Relaxed surfaces of Mg3V2O8 (Cmce)

Miller indices refer to the conventional cell with roughly a = 6.0 Å, b = 11.4 Å, c = 8.3 Å. A slab's termination, or an adsorbate's site, needn't be the most stable one. Unless it was free, the lattice is the bulk crystal's, which may come from another functional.

A (113) slab (30 Mg, 80 O and 20 V atoms), relaxed in r2SCAN:
130
Lattice="6.4646 0 0 1.9766 18.0255 0 0 0 28.5147" pbc="T T F"
O 3.986 12.24 7.379
O 1.387 2.481 7.771
O 3.303 15.271 8.252
O 2.947 9.971 8.35
V 3.246 11.618 8.641
O 0.164 0.352 8.836
O 1.394 5.241 8.766
O 5.945 14.249 8.771
Mg 1.601 14.465 8.776
O 1.758 12.552 8.992
Mg 5.984 4.698 9.132
V 1.018 1.784 9.154
O 4.008 4.285 9.306
V 4.609 15.252 9.305
Mg 2.349 8.539 9.438
O 5.269 16.838 9.609
Mg 6.351 12.412 9.682
Mg 7.219 17.376 9.659
O 7.028 7.888 9.774
V 2.642 5.228 9.873
O 6.249 2.914 9.965
O 4.461 11.74 10.034
O 2.507 1.578 10.143
O 3.171 6.866 10.143
Mg 4.237 2.531 10.325
O 7.655 15.609 10.386
O 6.799 10.703 10.748
O 3.947 14.639 10.789
O 5.963 5.652 10.901
Mg 4.898 10.09 11.119
O 5.007 0.516 11.229
V 6.551 7.218 11.211
O 2.826 9.496 11.184
Mg 2.923 0.011 11.33
O 2.002 4.565 11.334
O 6.285 13.499 11.497
O 5.275 8.245 11.715
Mg 6.502 3.785 11.771
Mg 4.269 12.837 11.759
V 6.898 15.036 11.819
V 1.607 10.593 11.884
O 3.062 17.435 11.935
Mg 3.413 7.671 12.079
O 4.48 3.138 12.23
O 2.304 12.115 12.156
O 1.408 7.165 12.433
O 5.658 16.159 12.429
V 6.271 0.429 12.478
Mg 3.598 15.597 12.626
O 0.419 1.984 12.749
O 4.662 11.037 12.857
O 1.715 14.876 12.92
O 3.942 6.055 13.159
O 3.197 0.929 13.28
Mg 2.079 5.296 13.297
O 7.444 9.959 13.325
V 3.803 2.471 13.633
O 6.494 4.745 13.576
O 4.241 13.783 13.585
O 3.354 8.842 13.895
Mg 2.208 13.211 13.935
O 7.581 17.841 13.91
O 2.5 3.48 14.081
V 5.244 5.837 14.244
Mg 1.407 8.09 14.257
V 4.034 10.344 14.271
Mg 5.627 17.103 14.257
O 6.778 12.701 14.433
Mg 0.606 2.97 14.58
O 5.924 7.339 14.62
O 3.674 16.365 14.605
O 5.037 2.398 14.93
O 2.784 11.435 14.939
V 5.475 13.709 14.882
O 1.834 6.221 15.19
Mg 7.199 10.885 15.218
O 6.081 15.252 15.234
O 5.336 10.125 15.356
O 1.099 1.304 15.595
O 4.616 5.143 15.657
O 2.395 14.197 15.765
Mg 5.68 0.584 15.889
V 3.007 15.752 16.036
O 3.62 0.022 16.086
O 1.405 9.016 16.081
O 4.798 13.042 16.285
O 0.509 4.065 16.359
Mg 5.866 8.51 16.436
V 1.207 5.588 16.631
O 8.193 16.771 16.579
V 2.38 1.145 16.696
Mg 2.777 12.395 16.743
Mg 5.009 3.344 16.755
O 4.004 7.936 16.8
O 2.993 2.681 17.018
O 7.276 11.615 17.181
Mg 6.355 16.169 17.185
O 6.452 6.684 17.33
V 2.728 8.962 17.303
O 4.272 15.664 17.286
Mg 4.38 6.091 17.395
O 3.315 10.528 17.613
O 5.331 1.542 17.725
O 2.479 5.478 17.767
O 1.623 0.572 18.129
Mg 5.042 13.65 18.19
O 6.107 9.314 18.372
O 6.771 14.602 18.372
O 4.818 4.441 18.481
V 6.636 10.953 18.641
O 3.029 13.266 18.55
O 2.25 8.293 18.741
Mg 2.928 3.768 18.833
Mg 4.036 16.83 18.856
O 5.986 17.369 18.905
Mg 6.929 7.642 19.077
V 4.669 0.929 19.209
O 5.27 11.895 19.208
Mg 3.294 11.482 19.383
V 1.796 14.396 19.361
O 1.056 3.629 19.523
Mg 1.212 1.716 19.739
O 3.334 1.931 19.743
O 1.419 10.939 19.749
O 2.65 15.829 19.679
V 6.032 4.563 19.874
O 6.332 6.21 20.165
O 5.975 0.909 20.263
O 7.891 13.7 20.744
O 5.292 3.94 21.136
